Relaxed structures: P-6m2 MoP(0001) on P4/mmm MnPd(110)

8 cells of MoP(0001) on 5 of MnPd(110), with [5-4-10] along [1-1-2]; the film is strained by +4.5% and −4.2% in the plane and +0.1% along its normal. The learned potential PET-MAD placed the film on the substrate, for up to three pairs of terminations. DFT then relaxed up to 6 Å on each side of the interface, with the rest of the substrate held and the rest of the film rigid, and the same atoms of each slab alone.

The interface (30 Mn, 32 Mo, 32 P and 30 Pd atoms), relaxed in r2SCAN+rVV10:
124
Lattice="-7.1991 4.0187 0 -3.5995 -8.0373 0 0 0 38.4" pbc="T T F"
Mn -3.6 -6.028 7.584
Pd -8.999 -4.019 7.584
Pd -5.399 -4.019 7.584
Pd -1.8 -4.019 7.584
Mn -7.199 -2.009 7.584
Mn -3.6 -2.009 7.584
Pd -5.399 0 7.584
Pd -1.8 0 7.584
Mn -7.199 2.009 7.584
Mn -3.6 2.009 7.584
Pd -5.399 -6.028 9.593
Mn -7.199 -4.019 9.593
Mn -3.6 -4.019 9.593
Pd -8.999 -2.009 9.593
Pd -5.399 -2.009 9.593
Pd -1.8 -2.009 9.593
Mn -7.199 0 9.593
Mn -3.6 0 9.593
Mn 0 0 9.593
Pd -5.399 2.009 9.593
Mn -3.6 -6.028 11.602
Pd -8.999 -4.019 11.602
Pd -5.399 -4.019 11.602
Pd -1.8 -4.019 11.602
Mn -7.199 -2.009 11.602
Mn -3.6 -2.009 11.602
Pd -5.399 0 11.602
Pd -1.8 0 11.602
Mn -7.199 2.009 11.602
Mn -3.6 2.009 11.602
Pd -5.403 -6.025 13.603
Mn -7.195 -4.019 13.604
Mn -3.601 -4.022 13.61
Pd -9.002 -2.001 13.6
Pd -5.398 -2.007 13.597
Pd -1.804 -2.018 13.593
Mn -7.204 0 13.619
Mn -3.605 0.001 13.613
Mn -0.003 -0.002 13.599
Pd -5.4 1.999 13.595
Pd -9.001 -4.025 15.546
Mn -3.61 -6.027 15.643
Pd -5.397 -4.014 15.594
Pd -1.813 -4.013 15.623
Mn -7.193 -2.014 15.61
Mn -3.596 -2.011 15.611
Pd -5.408 -0.005 15.614
Pd -1.799 -0.004 15.564
Mn -7.208 2.009 15.616
Mn -3.617 2.008 15.646
Pd -8.973 -2.052 17.545
Pd -5.432 -6.044 17.582
Mn -10.772 -3.993 17.603
Mn -7.248 -4.021 17.619
Pd -5.386 -2.027 17.592
Pd -1.802 -1.962 17.598
Mn -7.206 -0.021 17.639
Mn -3.559 -0.035 17.608
Pd -5.46 2.037 17.599
Mn -3.642 -4.012 17.685
Mo -2.661 -5.126 19.838
Mo -5.786 -4.47 19.771
Mo -9.019 -4.072 19.77
Mo -3.632 -2.114 19.808
Mo -6.881 -1.733 19.807
Mo -1.511 0.248 19.754
Mo -4.583 0.869 19.806
Mo -7.651 1.446 19.821
P -3.327 -6.945 21.229
P -6.397 -6.383 21.204
P -4.108 -3.9 21.319
P -7.316 -3.454 21.327
P -1.92 -1.443 21.326
P -5.103 -0.927 21.266
P -8.173 -0.373 21.306
P -5.933 2.146 21.298
Mo -2.757 -5.126 22.924
Mo -5.899 -4.614 22.909
Mo -9.077 -4.1 22.913
Mo -3.666 -2.09 22.928
Mo -6.819 -1.612 22.925
Mo -1.426 0.408 22.9
Mo -4.546 0.911 22.911
Mo -7.694 1.422 22.929
P -3.265 -6.935 24.491
P -6.4 -6.432 24.483
P -4.147 -3.92 24.499
P -7.301 -3.425 24.5
P -1.899 -1.406 24.498
P -5.059 -0.897 24.494
P -8.205 -0.403 24.497
P -5.937 2.107 24.494
Mo -2.755 -5.12 26.08
Mo -5.905 -4.617 26.08
Mo -9.054 -4.115 26.08
Mo -3.655 -2.106 26.08
Mo -6.805 -1.603 26.08
Mo -1.405 0.406 26.08
Mo -4.555 0.908 26.08
Mo -7.704 1.411 26.08
P -3.238 -6.942 27.676
P -6.387 -6.44 27.676
P -4.138 -3.928 27.676
P -7.287 -3.426 27.676
P -1.888 -1.417 27.676
P -5.038 -0.914 27.676
P -8.187 -0.412 27.676
P -5.937 2.1 27.676
Mo -2.759 -5.119 29.259
Mo -5.908 -4.617 29.259
Mo -9.058 -4.114 29.259
Mo -3.659 -2.105 29.259
Mo -6.808 -1.603 29.259
Mo -1.409 0.407 29.259
Mo -4.558 0.909 29.259
Mo -7.708 1.411 29.259
P -3.244 -6.942 30.853
P -6.393 -6.439 30.853
P -4.143 -3.928 30.853
P -7.293 -3.425 30.853
P -1.894 -1.416 30.853
P -5.043 -0.914 30.853
P -8.193 -0.411 30.853
P -5.943 2.1 30.853

The strained slab of P-6m2 MoP(0001) alone (32 Mo and 32 P atoms), relaxed in r2SCAN+rVV10:
64
Lattice="-7.1991 4.0187 0 -3.5995 -8.0373 0 0 0 25.6" pbc="T T F"
Mo -2.769 -5.123 7.327
Mo -5.919 -4.621 7.327
Mo -9.068 -4.118 7.327
Mo -3.668 -2.108 7.327
Mo -6.818 -1.607 7.327
Mo -1.419 0.402 7.327
Mo -4.568 0.906 7.327
Mo -7.718 1.408 7.327
P -3.289 -6.92 8.725
P -6.438 -6.417 8.726
P -4.189 -3.905 8.725
P -7.338 -3.404 8.726
P -1.939 -1.394 8.726
P -5.089 -0.892 8.725
P -8.238 -0.389 8.725
P -5.988 2.122 8.725
Mo -2.791 -5.11 10.392
Mo -5.941 -4.607 10.392
Mo -9.09 -4.105 10.392
Mo -3.691 -2.096 10.392
Mo -6.841 -1.594 10.392
Mo -1.441 0.416 10.392
Mo -4.591 0.918 10.392
Mo -7.74 1.42 10.392
P -3.282 -6.929 11.96
P -6.432 -6.427 11.96
P -4.182 -3.916 11.959
P -7.331 -3.413 11.96
P -1.932 -1.404 11.96
P -5.082 -0.902 11.96
P -8.231 -0.399 11.959
P -5.982 2.112 11.96
Mo -2.787 -5.116 13.553
Mo -5.937 -4.614 13.553
Mo -9.086 -4.111 13.553
Mo -3.687 -2.102 13.553
Mo -6.837 -1.6 13.553
Mo -1.437 0.41 13.553
Mo -4.587 0.912 13.553
Mo -7.737 1.414 13.553
P -3.27 -6.939 15.149
P -6.42 -6.436 15.149
P -4.17 -3.925 15.149
P -7.319 -3.422 15.149
P -1.92 -1.413 15.149
P -5.07 -0.911 15.149
P -8.219 -0.408 15.149
P -5.97 2.103 15.149
Mo -2.791 -5.115 16.733
Mo -5.94 -4.613 16.733
Mo -9.09 -4.11 16.733
Mo -3.691 -2.101 16.733
Mo -6.84 -1.599 16.733
Mo -1.441 0.41 16.733
Mo -4.591 0.913 16.733
Mo -7.74 1.415 16.733
P -3.276 -6.938 18.326
P -6.425 -6.436 18.326
P -4.176 -3.924 18.326
P -7.325 -3.422 18.326
P -1.926 -1.412 18.326
P -5.076 -0.91 18.326
P -8.225 -0.408 18.326
P -5.975 2.104 18.326
